Relaxed structures: Fm-3m Ir(100) on P42/mnm RuO2(110)

5 cells of Ir(100) on 2 of RuO2(110), with [031] along [001]; the film is strained by +4.3% and +2.6% in the plane and −2.4% along its normal. The learned potential PET-MAD placed the film on the substrate, for up to three pairs of terminations. DFT then relaxed up to 6 Å on each side of the interface, with the rest of the substrate held and the rest of the film rigid, and the same atoms of each slab alone.

The interface (Ir35O32Ru16), relaxed in r2SCAN+rVV10:
83
Lattice="6.2205 0 0 0 6.3195 0 0 0 38.4" pbc="T T F"
O 3.106 0.005 6.971
O 6.216 0.005 6.971
Ru 1.553 0.001 8.063
Ru 4.663 0.001 8.063
O 1.556 1.961 8.095
O 4.666 1.961 8.095
O 1.558 4.363 8.094
O 4.668 4.363 8.094
Ru 0.002 3.162 8.24
Ru 3.112 3.162 8.24
O 0.002 0.001 9.353
O 3.112 0.001 9.353
O 3.109 3.159 10.109
O 6.219 3.159 10.109
Ru 0.001 0.002 11.293
Ru 3.112 0.002 11.293
O 1.556 1.221 11.308
O 4.667 1.221 11.308
Ru 1.555 3.16 11.323
Ru 4.665 3.16 11.323
O 1.557 5.1 11.309
O 4.667 5.1 11.309
O 0 3.16 12.543
O 3.11 3.16 12.543
O 0 0 13.243
O 3.11 0 13.243
Ru 3.104 3.164 14.434
Ru 6.213 3.164 14.43
O 1.552 4.392 14.448
O 4.656 4.395 14.441
Ru 4.666 0.001 14.526
O 1.551 1.927 14.475
O 4.658 1.929 14.474
Ru 1.554 6.314 14.526
O 3.121 6.286 15.789
O 6.217 6.292 15.756
O 3.107 3.227 16.344
O 6.184 3.236 16.324
O 1.542 1.274 17.546
Ru 4.636 3.15 17.531
Ru 1.534 3.174 17.493
O 4.675 1.232 17.605
O 1.538 5.104 17.717
Ru 0.01 0.036 17.797
Ru 3.078 0.057 17.789
O 4.653 5.096 18.039
O 6.206 3.102 18.628
O 3.059 3.056 18.867
Ir 4.783 5.589 20.1
Ir 1.061 0.43 20.304
Ir 3.526 1.608 20.269
Ir 2.321 4.339 20.305
Ir 6.059 2.939 20.473
Ir 5.395 0.994 22.08
Ir 1.726 2.324 22.123
Ir 4.145 3.631 22.106
Ir 0.419 4.894 22.085
Ir 2.974 6.118 22.105
Ir 1.073 0.439 23.972
Ir 3.563 1.709 23.974
Ir 6.04 2.984 23.952
Ir 2.293 4.228 23.983
Ir 4.793 5.496 24.002
Ir 5.418 1.076 25.841
Ir 1.686 2.34 25.841
Ir 4.174 3.603 25.841
Ir 0.442 4.867 25.841
Ir 2.93 6.131 25.841
Ir 1.065 0.444 27.724
Ir 3.553 1.708 27.724
Ir 6.041 2.972 27.724
Ir 2.309 4.236 27.724
Ir 4.797 5.5 27.724
Ir 5.421 1.074 29.612
Ir 1.689 2.338 29.612
Ir 4.177 3.602 29.612
Ir 0.444 4.866 29.612
Ir 2.933 6.13 29.612
Ir 1.07 0.441 31.363
Ir 3.558 1.705 31.363
Ir 6.046 2.969 31.363
Ir 2.314 4.233 31.363
Ir 4.802 5.497 31.363

The strained slab of Fm-3m Ir(100) alone (Ir35), relaxed in r2SCAN+rVV10:
35
Lattice="6.2205 0 0 0 6.3195 0 0 0 25.6" pbc="T T F"
Ir 1.038 0.414 7.303
Ir 3.526 1.678 7.303
Ir 6.015 2.942 7.303
Ir 2.282 4.206 7.303
Ir 4.77 5.47 7.303
Ir 5.393 1.046 9.043
Ir 1.66 2.31 9.043
Ir 4.149 3.574 9.043
Ir 0.416 4.838 9.043
Ir 2.905 6.101 9.043
Ir 1.038 0.414 10.934
Ir 3.527 1.678 10.934
Ir 6.015 2.942 10.934
Ir 2.282 4.206 10.934
Ir 4.771 5.47 10.934
Ir 5.392 1.046 12.799
Ir 1.66 2.31 12.799
Ir 4.148 3.574 12.799
Ir 0.416 4.838 12.799
Ir 2.904 6.102 12.799
Ir 1.038 0.415 14.683
Ir 3.526 1.679 14.683
Ir 6.015 2.943 14.683
Ir 2.282 4.207 14.683
Ir 4.771 5.471 14.683
Ir 5.395 1.044 16.57
Ir 1.662 2.308 16.57
Ir 4.151 3.572 16.57
Ir 0.418 4.836 16.57
Ir 2.906 6.1 16.57
Ir 1.044 0.412 18.321
Ir 3.532 1.676 18.321
Ir 6.02 2.939 18.321
Ir 2.288 4.203 18.321
Ir 4.776 5.467 18.321
